Relaxed structures from a DFT study of these cases:
- an O vacancy with added Se near the interface of amorphous SiO2 on amorphous InGaZnO4 (model 2)
- an O vacancy near the interface of amorphous SiO2 on amorphous InGaZnO4 (model 2)

They can include metastable forms and reference structures, such as a clean host or a free molecule. Learned potentials proposed many of the starting structures, and made any amorphous part.

A periodic cell (Ga20In20O149SeSi35Zn20, charge +3, net moment 1 μB), relaxed in r2SCAN:
245
Lattice="11 0 0 0 11 0 0 0 26.7144" pbc="T T T"
O 4.761 3.066 0.04
O 1.338 6.986 0.055
In 0.064 9.073 0.065
Zn 9.004 1.147 0.236
O 7.012 1.379 0.23
O 3.586 9.087 0.156
Zn 10.718 3.421 0.552
O 7.241 3.897 0.575
O 6.742 6.848 0.71
O 6.906 9.424 0.895
Zn 5.917 0.049 0.966
Ga 2.587 10.545 1.108
O 9.789 10.576 1.061
Zn 2.793 7.637 1.276
O 9.904 7.848 1.321
Zn 2.339 2.615 1.681
Zn 0.043 6.295 1.666
O 4.023 6.266 1.732
O 4.263 0.049 1.816
O 9.56 2.394 1.791
O 1.515 9.178 1.813
O 0.979 4.166 1.915
O 9.165 5.374 2.031
O 1.641 0.886 2.141
In 8.584 9.17 2.268
Zn 10.603 0.757 2.473
In 7.979 3.502 2.616
In 5.823 6.654 2.584
O 1.427 6.792 2.98
O 3.369 3.325 3.104
In 2.899 5.331 3.239
O 6.635 2.1 3.382
O 7.539 7.683 3.427
Ga 4.604 10.242 3.475
O 9.049 10.838 3.504
Ga 1.58 8.547 3.628
O 6.889 5.134 3.663
O 3.529 8.757 3.713
O 6.429 10.233 3.746
In 0.174 3.639 3.762
Ga 8.702 6.093 3.766
Zn 4.826 2.435 3.958
Zn 1.969 0.842 4.238
O 0.194 1.65 4.215
Ga 7.321 0.749 4.439
O 9.29 4.152 4.399
O 4.534 6.287 4.442
O 3.914 0.638 4.47
O 0.914 10.017 4.6
O 9.938 6.961 4.762
O 1.589 4.689 5.086
Zn 6.974 8.691 5.102
Zn 10.082 0.031 5.163
Ga 5.861 5.201 5.323
Ga 3.765 7.758 5.434
O 8.686 1.373 5.587
O 4.686 3.668 5.596
O 1.834 7.803 5.562
O 5.087 9.059 5.927
Ga 2.853 3.627 6.032
O 8.434 9.618 6.041
In 0.299 6.341 6.148
O 6.226 1.009 6.196
O 2.388 1.83 6.181
O 6.727 6.838 6.192
In 9.096 3.309 6.383
O 7.134 4.317 6.439
Ga 1.162 9.496 6.437
In 4.363 0.095 6.477
O 0.022 -0.001 6.891
O 4.01 6.742 7.043
Zn 7.884 0.446 7.24
Zn 6.145 2.776 7.214
Ga 0.931 1.534 7.317
O 9.618 5.315 7.274
O 2.74 9.949 7.251
O 10.926 3.056 7.423
Ga 7.828 5.894 7.355
Zn 5.575 7.82 7.495
O 10.98 8.398 7.54
Ga 9.165 8.892 7.531
O 2.855 4.098 7.805
O 8.028 2.31 8.053
O 1.155 6.169 8.228
Ga 3.018 5.893 8.282
O 4.476 0.723 8.547
O 8.41 7.486 8.468
Zn 0.02 4.562 8.7
O 8.443 10.206 8.694
Zn 3.384 2.527 8.79
O 1.732 1.387 8.983
O 5.49 3.119 9.022
O 5.44 8.87 9.024
O 7.056 5.516 9.077
Ga 0.78 7.896 9.25
In 3.555 9.872 9.175
O 2.642 7.941 9.636
Ga 8.525 2.703 9.74
O 4.035 5.721 9.848
Ga 5.608 4.718 9.909
Ga 8.595 6.231 9.943
Zn 9.931 10.695 9.894
O 9.982 1.622 10.043
In 7.137 9.096 10.139
O 9.271 4.399 10.206
O 0.452 9.536 10.185
Ga 0.753 2.051 10.343
O 10.552 6.78 10.307
In 5.211 1.431 10.46
O 0.964 3.901 10.647
O 3.633 2.814 10.779
O 7.357 2.199 11.119
Ga 3.673 7.204 11.089
O 3.489 10.824 11.058
O 7.931 7.372 11.264
O 6.115 10.681 11.289
O 8.735 10.047 11.378
Ga 2.677 4.162 11.512
O 5.958 4.83 11.735
O 5.29 7.882 11.788
In 1.571 10.288 11.829
Zn 10.309 4.103 11.882
O 0.825 1.23 11.958
Se 10.682 6.5 12.116
O 2.942 5.905 12.236
O 2.782 8.586 12.351
In 7.638 0.537 12.452
In 4.577 9.733 12.562
Zn 6.855 3.44 12.69
In 6.616 6.5 12.775
In 9.268 8.658 12.794
Zn 1.608 7.394 13.239
O 2.476 3.639 13.27
O 6.171 1.804 13.439
O 0.267 9.155 13.467
O 10.262 3.193 13.587
O 8.049 4.526 13.741
In 1.165 2.083 13.828
O 1.952 0.035 13.981
O 8.083 7.422 14.029
O 8.487 10.446 14.002
In 3.359 5.181 14.293
O 5.25 10.557 14.257
O 5.198 6.321 14.434
Si 5.361 1.093 14.693
Si 9.158 3.789 14.689
Si 0.882 10.086 14.703
O 3.938 1.825 14.965
O 2.046 6.685 15.024
O 10.691 10.996 15.312
O 8.476 2.55 15.5
Si 9.18 10.42 15.48
Si 8.052 7.734 15.644
O 3.95 8.334 15.641
O 1.563 2.811 15.67
O 9.913 4.735 15.793
Si 5.199 7.323 15.763
O 1.448 9.123 15.846
O 6.528 8.205 15.906
O 9.207 8.844 15.863
O 6.193 1.341 16.051
Si 3.071 2.59 16.103
Si 2.449 7.896 16.086
O 3.861 4.107 16.196
O 8.446 0.196 16.642
Si 7.686 1.609 16.581
O 8.323 6.521 16.633
O 4.945 6.34 17.012
Si 9.441 5.48 17.179
Si 4.77 4.798 17.433
O 3.099 1.895 17.533
O 6.213 4.126 17.533
O 2.433 7.492 17.619
O 7.681 2.126 18.094
O 10.56 6.244 18.062
O 8.722 4.487 18.206
O 0.717 0.764 18.383
Si 7.401 3.644 18.548
Si 2.015 1.731 18.729
O 3.97 4.618 18.795
O 1.433 3.159 19.208
Si 2.554 7.868 19.197
O 9.895 9.746 19.257
O 2.981 9.397 19.458
Si 10.86 0.036 19.574
Si 10.836 6.516 19.668
O 1.132 7.463 19.819
O 2.938 1.035 19.859
O 3.679 6.966 19.888
O 7.039 3.764 20.089
Si 3.837 5.407 20.221
O 9.913 1.108 20.36
O 0.061 5.078 20.4
O 9.669 7.388 20.393
Si 2.588 10.591 20.493
Si 1.227 3.961 20.604
Si 9.302 8.957 20.596
O 0.99 10.536 20.632
O 2.586 4.755 20.987
O 7.715 9.018 20.971
O 5.166 5.312 21.083
Si 6.436 4.408 21.444
Si 9.408 0.552 21.81
O 0.977 2.848 21.758
O 9.848 9.94 21.834
O 7.79 0.495 21.944
O 3.245 10.521 21.936
O 7.5 5.366 22.153
Si 7.262 9.963 22.24
O 5.912 3.182 22.344
O 5.674 9.814 22.343
O 10.067 1.482 22.955
Si 4.419 10.556 23.017
Si 0.491 2.233 23.164
O 8.902 7.343 23.35
O 9.723 4.945 23.386
Si 8.344 5.811 23.448
O 4.913 1.02 23.48
Si 5.34 2.55 23.684
O 7.872 9.652 23.727
O 1.41 1.171 24.015
O 3.981 3.291 24.241
O 0.544 3.432 24.249
O 3.842 9.808 24.323
O 1.01 5.971 24.377
Si 8.92 8.599 24.371
Si 10.847 4.851 24.506
O 6.479 2.746 24.835
O 7.571 5.539 24.816
O 10.339 9.154 24.864
O 3.256 7.274 24.968
Si 4.042 8.632 25.387
Si 2.112 6.274 25.515
O 5.634 8.34 25.459
Si 1.206 1.215 25.63
Si 3.492 3.43 25.762
O 8.227 8.061 25.779
O 2.799 4.862 26.02
O 10.257 4.878 26.053
O 10.774 1.758 26.173
O 2.376 2.29 26.282
O 1.533 10.762 26.274
Si 6.372 2.822 26.443
Si 6.806 8.203 26.528
In 8.345 5.661 26.701

A periodic cell (Ga20In20O149SeSi35Zn20, charge +3, net moment 1 μB), relaxed in r2SCAN:
245
Lattice="11 0 0 0 11 0 0 0 26.7144" pbc="T T T"
O 4.735 3.186 0.003
In 8.394 5.771 0.063
In 0.02 9.022 0.06
Zn 9.013 1.201 0.217
O 6.988 1.474 0.17
O 3.531 9.027 0.163
Zn 10.751 3.52 0.572
O 7.226 3.967 0.566
O 6.724 6.904 0.762
Zn 5.867 0.158 0.876
O 6.771 9.474 0.9
O 9.723 10.579 1.036
Ga 2.56 10.492 1.09
Zn 2.675 7.535 1.22
O 9.751 7.847 1.306
Zn 2.357 2.523 1.687
O 3.951 6.198 1.689
O 4.241 0.038 1.779
O 9.586 2.416 1.814
O 1.452 9.163 1.818
O 1.044 4.069 1.984
O 9.103 5.341 2.075
O 1.62 0.821 2.164
Zn 10.723 6.556 2.312
In 8.435 9.181 2.254
Zn 10.576 0.697 2.461
In 7.907 3.436 2.56
In 5.718 6.623 2.576
O 1.485 6.817 2.962
O 3.421 3.246 3.078
In 2.815 5.21 3.152
O 6.619 2.01 3.365
Ga 4.611 10.221 3.422
O 7.46 7.623 3.457
O 9.029 10.785 3.491
O 6.772 5.055 3.632
Ga 1.647 8.575 3.62
In 0.048 3.537 3.714
O 3.561 8.726 3.712
Ga 8.51 5.982 3.803
O 6.423 10.165 3.761
Zn 4.827 2.364 3.976
Zn 1.944 0.794 4.249
O 0.145 1.563 4.218
Ga 7.312 0.682 4.447
O 9.163 4.042 4.366
O 4.445 6.206 4.422
O 10.059 6.763 4.417
O 3.902 0.579 4.456
O 0.931 9.97 4.637
O 1.528 4.595 5.052
Zn 6.934 8.645 5.132
Zn 10.067 10.944 5.169
Ga 5.766 5.122 5.307
Ga 3.752 7.679 5.434
O 8.654 1.255 5.618
O 4.627 3.587 5.619
O 1.817 7.746 5.571
Ga 2.786 3.542 6.027
In 0.3 6.271 6.018
O 5.062 8.978 5.964
O 6.685 6.742 6.126
O 8.435 9.532 6.058
O 6.2 0.944 6.196
O 2.361 1.733 6.201
In 9.028 3.188 6.335
O 7.094 4.232 6.38
In 4.335 0.037 6.461
Ga 1.147 9.418 6.474
O 10.98 10.892 6.918
O 9.633 5.244 7.019
O 3.983 6.644 7.041
Zn 6.098 2.719 7.184
Ga 7.831 5.805 7.249
Zn 7.839 0.375 7.288
Ga 0.91 1.404 7.35
O 10.872 2.901 7.324
O 2.722 9.908 7.259
Zn 5.574 7.701 7.489
O 10.98 8.357 7.612
Ga 9.167 8.881 7.584
O 2.755 4.015 7.808
O 7.987 2.25 8.083
O 1.107 6.088 8.225
Ga 2.975 5.809 8.285
O 8.463 7.349 8.303
Zn 0.052 4.441 8.42
O 4.472 0.672 8.536
Zn 3.321 2.449 8.822
O 8.351 10.108 8.773
O 5.406 3.145 8.945
O 1.676 1.303 9.038
O 7.087 5.432 8.983
O 5.415 8.743 9.018
In 3.582 9.784 9.148
Ga 0.684 7.742 9.315
O 2.536 7.916 9.679
Ga 8.557 2.691 9.751
O 4.052 5.723 9.823
Ga 8.653 6.189 9.781
O 9.417 4.403 9.922
Ga 5.637 4.721 9.864
O 9.974 1.569 10.056
Zn 9.708 10.684 10.075
In 5.345 1.466 10.341
In 6.965 9.022 10.307
Ga 0.716 2.005 10.42
O 1.163 3.833 10.504
O 10.492 6.804 10.49
O 0.123 9.337 10.467
O 3.7 2.676 10.815
O 3.431 10.656 11.021
O 7.35 2.188 11.103
Ga 3.703 7.155 11.109
O 7.971 7.243 11.133
Zn 10.766 4.957 11.236
O 6.012 10.716 11.272
Ga 2.763 4.022 11.531
O 8.569 9.895 11.558
O 6.027 4.823 11.671
In 1.572 10.164 11.745
O 5.375 7.907 11.782
O 0.824 1.135 12.016
In 9.729 8.235 12.075
O 2.984 5.774 12.231
O 2.821 8.386 12.36
In 7.473 0.455 12.561
In 4.478 9.729 12.645
Zn 6.924 3.441 12.674
In 6.792 6.459 12.753
O 2.432 3.517 13.297
Zn 1.712 7.244 13.407
O 0.363 8.857 13.435
Se 0.144 5.297 13.478
O 6.154 1.944 13.575
O 8.067 4.67 13.686
O 8.517 7.451 13.726
O 2.255 10.676 13.776
O 8.895 0.68 13.929
In 1.036 1.93 13.898
O 10.227 3.161 13.955
O 5.638 10.55 14.105
In 3.476 5.027 14.277
O 5.27 6.197 14.283
Si 1.106 9.864 14.559
Si 5.565 1.027 14.799
Si 9.024 3.924 14.798
O 0.086 0.031 15.054
O 4.082 1.534 15.207
O 2.344 6.564 15.19
Si 9.446 10.945 15.221
Si 8.332 7.979 15.272
O 9.048 9.401 15.33
O 6.727 8.036 15.476
O 8.053 2.938 15.6
Si 5.388 7.185 15.605
O 4.192 8.28 15.633
O 1.664 2.572 15.681
O 1.613 8.986 15.795
O 9.774 4.825 15.938
O 6.458 1.038 16.157
Si 3.157 2.436 16.175
O 3.922 3.982 16.157
Si 2.705 7.851 16.152
O 8.878 7.112 16.491
O 9.058 0.686 16.587
Si 7.835 1.737 16.657
O 5.241 6.171 16.854
Si 9.353 5.749 17.214
Si 4.691 4.765 17.442
O 3.134 1.96 17.69
O 2.727 7.618 17.715
O 5.874 3.845 17.961
O 8.179 5.006 18.024
O 7.872 2.315 18.152
O 10.515 6.14 18.25
O 0.728 0.801 18.437
Si 7.352 3.762 18.64
O 3.629 4.98 18.607
Si 1.989 1.796 18.826
O 1.377 3.224 19.265
Si 2.615 7.978 19.298
O 9.863 9.784 19.301
Si 10.839 0.07 19.605
O 3.026 9.507 19.57
O 1.123 7.588 19.738
Si 10.871 6.575 19.785
O 2.873 1.135 20.009
O 7.38 3.804 20.239
Si 3.815 5.479 20.159
O 3.623 7.071 20.151
O 9.902 1.154 20.382
O 9.706 7.447 20.512
O 0.194 5.199 20.59
Si 2.548 10.67 20.602
Si 1.289 4.002 20.688
O 5.303 5.249 20.654
Si 9.286 9.008 20.654
O 0.951 10.547 20.674
O 2.723 4.685 21.03
O 7.689 9.064 20.996
Si 6.479 4.47 21.412
Si 9.372 0.615 21.827
O 1 2.869 21.805
O 7.751 0.56 21.935
O 9.806 10.003 21.885
O 3.155 10.588 22.066
Si 7.21 10.034 22.237
O 5.804 3.305 22.296
O 7.316 5.525 22.27
O 5.616 9.908 22.317
O 10.029 1.54 22.974
Si 4.397 10.646 23.065
Si 0.461 2.271 23.194
O 9.594 4.98 23.408
O 8.856 7.419 23.407
O 4.905 1.119 23.477
Si 8.254 5.904 23.525
Si 5.285 2.664 23.655
O 7.786 9.728 23.737
O 1.381 1.217 24.045
O 3.918 3.375 24.224
O 0.474 3.484 24.254
O 0.916 6.021 24.285
Si 8.846 8.696 24.398
O 3.897 9.925 24.417
Si 10.763 4.897 24.49
O 6.442 2.885 24.786
O 3.193 7.345 24.821
O 7.533 5.661 24.925
O 10.261 9.271 24.885
Si 2.03 6.372 25.399
Si 3.997 8.644 25.375
O 5.572 8.28 25.455
Si 1.195 1.252 25.66
Si 3.437 3.531 25.748
O 8.166 8.186 25.816
O 10.226 4.917 26.049
O 2.709 4.959 25.956
O 10.776 1.817 26.212
O 2.365 2.348 26.291
O 1.514 10.791 26.282
Si 6.346 2.935 26.397
Si 6.729 8.233 26.542
O 1.28 7.15 26.613

A periodic cell (Ga20In20O149SeSi35Zn20, charge +4), relaxed in r2SCAN:
245
Lattice="11 0 0 0 11 0 0 0 26.7144" pbc="T T T"
O 4.725 3.201 0.025
In 8.38 5.778 0.034
In 0.008 9.061 0.039
Zn 9.009 1.214 0.2
O 6.993 1.498 0.189
O 3.537 9.002 0.185
Zn 10.752 3.542 0.564
O 7.216 3.994 0.562
O 6.713 6.908 0.747
Zn 5.878 0.157 0.846
O 6.809 9.492 0.861
O 9.743 10.605 1.024
Ga 2.574 10.505 1.08
Zn 2.647 7.557 1.238
O 9.752 7.908 1.32
O 4.249 0.062 1.746
Zn 2.353 2.542 1.675
O 3.944 6.224 1.677
O 9.58 2.451 1.799
O 1.45 9.195 1.816
O 1.053 4.09 1.976
O 9.115 5.385 2.049
O 1.643 0.832 2.182
Zn 10.729 6.603 2.287
In 8.441 9.25 2.264
Zn 10.563 0.748 2.437
In 7.908 3.473 2.549
In 5.718 6.655 2.564
O 1.506 6.865 2.906
O 3.419 3.255 3.067
In 2.823 5.229 3.148
O 6.635 2.049 3.368
O 7.467 7.655 3.436
Ga 4.619 10.252 3.394
O 9.01 10.859 3.505
O 6.781 5.094 3.621
Ga 1.657 8.624 3.627
In 0.062 3.611 3.724
O 3.573 8.757 3.674
O 6.43 10.198 3.708
Ga 8.522 6.027 3.782
Zn 4.842 2.39 3.967
O 0.16 1.624 4.186
Zn 1.967 0.885 4.254
O 9.166 4.102 4.349
O 3.914 0.603 4.446
Ga 7.366 0.699 4.399
O 4.451 6.239 4.41
O 10.094 6.792 4.37
O 0.932 10.041 4.62
O 1.548 4.676 5.023
Zn 10.105 0.027 5.145
Zn 6.929 8.675 5.094
Ga 5.779 5.165 5.298
Ga 3.758 7.712 5.421
O 1.834 7.803 5.511
O 8.689 1.323 5.608
O 4.64 3.626 5.584
O 5.077 9.009 5.92
Ga 2.805 3.634 6.018
In 0.29 6.369 6.029
O 8.424 9.562 5.995
O 2.336 1.828 6.114
O 6.689 6.781 6.132
O 6.242 0.969 6.161
In 9.024 3.278 6.319
In 4.385 0.036 6.438
O 7.08 4.278 6.394
Ga 1.144 9.491 6.449
O 0.012 10.982 6.915
O 9.581 5.36 7.026
O 3.998 6.705 7.047
Zn 6.113 2.73 7.147
Zn 7.891 0.44 7.249
O 2.741 9.918 7.217
Ga 0.928 1.52 7.313
O 10.88 3.016 7.278
Ga 7.774 5.844 7.312
Zn 5.583 7.768 7.477
O 10.946 8.346 7.459
Ga 9.147 8.882 7.498
O 2.828 4.107 7.788
O 8.014 2.316 8.053
O 1.1 6.137 8.16
Ga 2.982 5.908 8.32
Zn 10.977 4.552 8.406
O 8.35 7.464 8.381
O 4.454 0.674 8.48
O 8.464 10.195 8.681
Zn 3.401 2.575 8.835
O 5.464 3.099 8.926
O 1.727 1.512 8.979
O 5.491 8.856 8.979
O 7.093 5.437 9.059
In 3.571 9.76 9.112
Ga 0.706 7.824 9.241
O 2.625 7.801 9.549
Ga 8.581 2.752 9.726
Ga 8.68 6.254 9.831
O 9.465 4.46 9.896
Ga 5.625 4.668 9.888
O 4.025 5.637 9.901
Zn 9.978 10.666 9.87
O 0.581 9.589 10.018
O 9.979 1.606 10.056
In 7.18 9.063 10.128
In 5.291 1.3 10.322
Ga 0.713 2.128 10.365
O 10.491 6.952 10.409
O 1.2 3.935 10.566
O 3.907 2.843 10.834
O 3.596 10.763 10.962
O 7.357 2.203 11.059
Ga 3.611 7.148 11.09
Zn 10.818 5.078 11.246
O 7.914 7.26 11.19
O 6.239 10.65 11.264
O 8.883 9.868 11.378
Ga 2.795 4.082 11.572
O 6.066 4.835 11.743
O 5.266 7.855 11.695
In 1.651 10.275 11.696
O 0.964 1.228 11.901
In 7.833 0.528 12.349
O 2.786 5.888 12.282
O 2.819 8.533 12.257
In 9.547 8.14 12.375
In 4.625 9.719 12.522
Zn 6.367 3.237 12.563
In 6.564 6.605 12.751
O 2.673 3.473 13.3
Se 10.389 5.717 13.433
Zn 1.796 7.363 13.386
O 0.375 8.829 13.364
O 6.218 1.687 13.497
O 2.067 10.805 13.786
In 1.19 1.915 13.856
O 8.867 4.812 13.914
O 8.032 7.663 13.863
O 10.261 2.622 14.045
O 8.42 10.77 14.063
O 5.335 10.385 14.253
In 3.379 5.035 14.401
O 5.241 6.236 14.419
Si 0.986 9.873 14.539
Si 5.5 0.891 14.773
Si 9.427 3.592 14.983
O 10.865 10.892 15.043
O 4.076 1.583 15.133
O 2.199 6.589 15.151
Si 9.294 10.598 15.371
O 8.065 2.905 15.54
Si 8.197 7.815 15.501
O 1.694 2.646 15.658
O 4.096 8.238 15.745
Si 5.317 7.185 15.8
O 1.568 9.016 15.754
O 9.17 9.047 15.829
O 6.67 8 15.989
O 6.38 1.027 16.122
Si 3.167 2.418 16.17
O 3.929 3.954 16.21
O 10.144 4.35 16.241
O 8.825 6.535 16.209
Si 2.583 7.844 16.176
O 8.935 0.581 16.573
Si 7.77 1.688 16.605
O 5.08 6.152 17.002
Si 9.484 5.47 17.236
Si 4.657 4.696 17.526
O 3.105 1.869 17.661
O 2.507 7.562 17.729
O 5.91 3.843 17.972
O 7.813 2.208 18.12
O 8.326 4.824 18.14
O 10.517 6.207 18.226
O 0.688 0.766 18.441
Si 7.364 3.651 18.669
O 3.583 4.809 18.689
Si 1.967 1.749 18.811
O 1.366 3.18 19.262
Si 2.541 7.921 19.32
O 9.829 9.757 19.314
Si 10.8 0.048 19.612
O 2.965 9.448 19.588
Si 10.817 6.545 19.797
O 1.087 7.532 19.875
O 2.85 1.085 19.994
O 3.615 7.011 20.084
Si 3.761 5.418 20.196
O 7.319 3.676 20.267
O 9.858 1.127 20.395
O 9.639 7.412 20.515
O 0.093 5.126 20.551
Si 2.51 10.631 20.605
Si 1.228 3.967 20.675
O 5.245 5.189 20.709
Si 9.241 8.977 20.655
O 0.909 10.537 20.693
O 7.647 9.052 21.013
O 2.625 4.697 21.076
Si 6.438 4.393 21.415
Si 9.343 0.59 21.844
O 0.948 2.827 21.791
O 9.77 9.97 21.896
O 7.722 0.541 21.971
O 3.123 10.569 22.072
O 7.308 5.456 22.239
O 5.772 3.242 22.317
Si 7.173 10.018 22.255
O 5.582 9.898 22.358
O 10.008 1.501 22.999
Si 4.35 10.63 23.087
Si 0.437 2.247 23.192
O 9.593 4.967 23.393
O 8.818 7.391 23.373
O 4.849 1.094 23.544
Si 8.24 5.867 23.476
Si 5.25 2.637 23.684
O 7.764 9.695 23.753
O 1.373 1.209 24.049
O 3.898 3.383 24.243
O 0.461 3.47 24.247
O 0.911 6.015 24.291
Si 8.84 8.66 24.375
O 3.839 9.896 24.432
Si 10.761 4.887 24.478
O 6.419 2.877 24.802
O 10.263 9.223 24.847
O 7.514 5.63 24.886
O 3.204 7.309 24.852
Si 2.014 6.365 25.416
O 5.579 8.301 25.447
Si 3.994 8.622 25.383
Si 1.195 1.26 25.66
Si 3.426 3.539 25.766
O 8.177 8.12 25.798
O 10.207 4.919 26.034
O 2.674 4.95 25.992
O 10.783 1.828 26.223
O 2.366 2.342 26.304
O 1.513 10.797 26.287
Si 6.333 2.947 26.41
Si 6.741 8.237 26.528
O 1.261 7.167 26.617

A periodic cell (Ga20In20O149SeSi35Zn20, charge +4), relaxed in r2SCAN:
245
Lattice="11 0 0 0 11 0 0 0 26.7144" pbc="T T T"
In 8.406 5.76 0.061
In 0.034 9.033 0.068
Zn 9.044 1.183 0.213
O 7.026 1.463 0.178
O 3.554 9.003 0.18
Zn 10.775 3.521 0.571
O 7.265 3.954 0.553
O 6.739 6.891 0.764
Zn 5.906 0.149 0.884
O 6.819 9.469 0.897
Ga 2.6 10.488 1.098
O 9.76 10.575 1.054
Zn 2.676 7.538 1.237
O 9.77 7.869 1.341
Zn 2.384 2.519 1.671
O 3.966 6.207 1.688
O 4.274 0.036 1.78
O 9.608 2.43 1.827
O 1.473 9.171 1.826
O 1.077 4.059 1.982
O 9.13 5.346 2.091
O 1.667 0.815 2.203
Zn 10.731 6.57 2.335
In 8.456 9.21 2.289
Zn 10.577 0.715 2.462
In 7.917 3.437 2.568
In 5.744 6.62 2.584
O 1.516 6.833 2.917
O 3.458 3.235 3.055
In 2.838 5.201 3.151
O 6.644 2.002 3.374
Ga 4.631 10.223 3.429
O 7.492 7.618 3.474
O 9.019 10.815 3.544
O 6.796 5.051 3.646
Ga 1.659 8.585 3.64
In 0.05 3.574 3.709
O 3.573 8.731 3.697
Ga 8.533 5.977 3.832
O 6.44 10.157 3.755
Zn 4.854 2.356 3.989
O 0.165 1.592 4.211
Zn 1.969 0.849 4.279
Ga 7.364 0.67 4.44
O 9.175 4.047 4.403
O 4.476 6.204 4.408
O 10.104 6.735 4.435
O 3.915 0.574 4.481
O 0.931 10.003 4.63
O 1.548 4.622 5.025
Zn 6.95 8.635 5.142
Zn 10.108 10.991 5.165
Ga 5.789 5.125 5.331
Ga 3.76 7.676 5.415
O 1.826 7.761 5.533
O 4.636 3.589 5.604
O 8.698 1.276 5.652
O 5.08 8.963 5.945
Ga 2.795 3.577 6.014
O 2.294 1.785 6.145
In 0.302 6.272 6.089
O 8.399 9.527 6.126
O 6.242 0.927 6.179
O 6.715 6.74 6.16
In 9.066 3.226 6.4
O 7.098 4.228 6.42
Ga 1.152 9.445 6.46
In 4.394 10.983 6.472
O 10.995 10.931 6.91
O 4.012 6.63 6.998
O 9.625 5.256 7.124
Zn 6.123 2.687 7.198
O 2.736 9.894 7.248
Zn 7.871 0.326 7.289
Ga 7.824 5.804 7.325
Ga 0.888 1.466 7.354
O 10.864 2.969 7.488
Zn 5.569 7.707 7.5
O 10.967 8.343 7.536
Ga 9.139 8.833 7.63
O 2.79 4.029 7.793
O 7.98 2.205 8.074
O 1.144 6.101 8.164
Ga 3.002 5.831 8.262
O 8.459 7.326 8.423
O 4.463 0.67 8.516
Zn 0.043 4.5 8.697
Zn 3.339 2.466 8.784
O 8.367 10.084 8.82
O 1.7 1.31 9.011
O 5.417 3.089 8.958
O 7.077 5.392 9.04
O 5.434 8.787 9.002
Ga 0.76 7.821 9.234
In 3.575 9.799 9.164
O 2.603 7.895 9.62
Ga 8.498 2.598 9.762
O 4.08 5.743 9.781
Ga 5.596 4.669 9.878
Ga 8.606 6.117 9.907
O 9.944 1.514 10.124
Zn 9.766 10.598 10.099
O 9.289 4.293 10.16
O 10.613 6.615 10.246
In 6.99 8.985 10.315
O 0.271 9.37 10.294
In 5.219 1.413 10.411
Ga 0.723 1.94 10.401
O 0.962 3.784 10.692
O 3.636 2.762 10.753
O 3.437 10.735 11.024
O 7.272 2.151 11.1
Ga 3.731 7.147 11.08
O 7.997 7.251 11.228
O 6.007 10.674 11.288
Ga 2.66 4.034 11.579
O 8.57 9.93 11.607
O 5.938 4.808 11.688
O 5.368 7.913 11.769
In 1.563 10.155 11.765
Zn 10.255 4.013 11.869
O 0.831 1.118 12.028
Se 10.816 6.368 12.047
O 3.029 5.783 12.228
O 2.847 8.438 12.296
In 7.429 0.495 12.569
Zn 6.884 3.445 12.649
In 9.432 8.447 12.687
In 4.474 9.758 12.665
In 6.676 6.44 12.751
O 2.531 3.502 13.335
Zn 1.711 7.273 13.262
O 0.374 9.044 13.447
O 6.066 1.978 13.523
O 8.127 4.666 13.514
O 10.348 3.368 13.672
O 2.32 10.719 13.821
O 8.916 0.726 13.875
In 1.082 2.012 13.869
O 8.11 7.453 13.968
O 5.644 10.591 14.134
In 3.452 5.082 14.285
O 5.264 6.277 14.39
Si 9.164 4.035 14.632
Si 1.132 9.975 14.604
Si 5.527 1.092 14.79
O 0.079 0.121 15.077
O 2.149 6.602 15.06
O 4.044 1.555 15.223
O 8.985 9.429 15.156
Si 9.441 10.992 15.179
O 8.338 2.974 15.512
Si 8.131 8.084 15.479
O 4.029 8.277 15.627
O 1.608 2.587 15.705
O 9.824 5.076 15.708
Si 5.285 7.259 15.729
O 1.507 9.04 15.845
O 6.575 8.196 15.877
O 6.48 1.243 16.086
Si 2.537 7.832 16.115
Si 3.11 2.46 16.181
O 3.863 4.011 16.164
O 8.994 0.638 16.567
Si 7.907 1.833 16.578
O 8.883 7.271 16.613
O 5.079 6.225 16.945
Si 9.405 5.821 17.116
Si 4.638 4.76 17.462
O 3.11 1.962 17.689
O 2.558 7.508 17.667
O 5.904 3.899 17.877
O 8.229 5.028 17.872
O 7.933 2.397 18.075
O 10.57 6.115 18.186
O 0.713 0.779 18.438
Si 7.382 3.833 18.553
O 3.609 4.85 18.667
Si 1.979 1.769 18.832
Si 2.558 7.919 19.25
O 1.363 3.188 19.288
O 9.847 9.764 19.288
O 2.972 9.455 19.499
Si 10.83 0.043 19.603
Si 10.84 6.53 19.749
O 1.098 7.534 19.79
O 2.871 1.08 19.994
O 3.621 7.037 20.061
O 7.378 3.901 20.152
Si 3.774 5.446 20.183
O 9.898 1.121 20.399
O 9.654 7.403 20.444
O 0.111 5.145 20.56
Si 9.268 8.969 20.627
Si 2.541 10.607 20.568
Si 1.241 3.984 20.693
O 5.243 5.229 20.735
O 0.941 10.509 20.669
O 7.678 9.033 20.999
O 2.643 4.716 21.063
Si 6.486 4.463 21.384
Si 9.381 0.568 21.841
O 0.971 2.851 21.818
O 9.804 9.948 21.874
O 7.76 0.521 21.96
O 3.169 10.501 22.027
O 7.336 5.51 22.247
Si 7.214 9.996 22.248
O 5.89 3.255 22.273
O 5.625 9.865 22.352
O 10.042 1.477 23
Si 4.389 10.617 23.052
Si 0.46 2.239 23.206
O 4.882 1.105 23.433
O 9.609 4.95 23.411
O 8.88 7.386 23.404
Si 8.272 5.874 23.497
Si 5.32 2.635 23.626
O 7.805 9.685 23.748
O 1.404 1.201 24.054
O 3.97 3.377 24.208
O 0.469 3.451 24.274
O 0.935 5.997 24.291
Si 8.873 8.661 24.399
O 3.894 9.922 24.427
Si 10.781 4.876 24.495
O 6.473 2.833 24.773
O 3.218 7.334 24.828
O 7.543 5.632 24.905
O 10.289 9.232 24.881
Si 2.052 6.361 25.4
Si 4.017 8.636 25.376
O 5.598 8.292 25.464
Si 1.233 1.251 25.667
Si 3.481 3.529 25.731
O 8.195 8.129 25.817
O 2.74 4.949 25.951
O 10.232 4.913 26.053
O 10.818 1.807 26.244
O 2.409 2.344 26.288
O 1.55 10.793 26.302
Si 6.381 2.916 26.383
Si 6.758 8.225 26.547
O 1.299 7.147 26.612
O 4.776 3.184 26.706
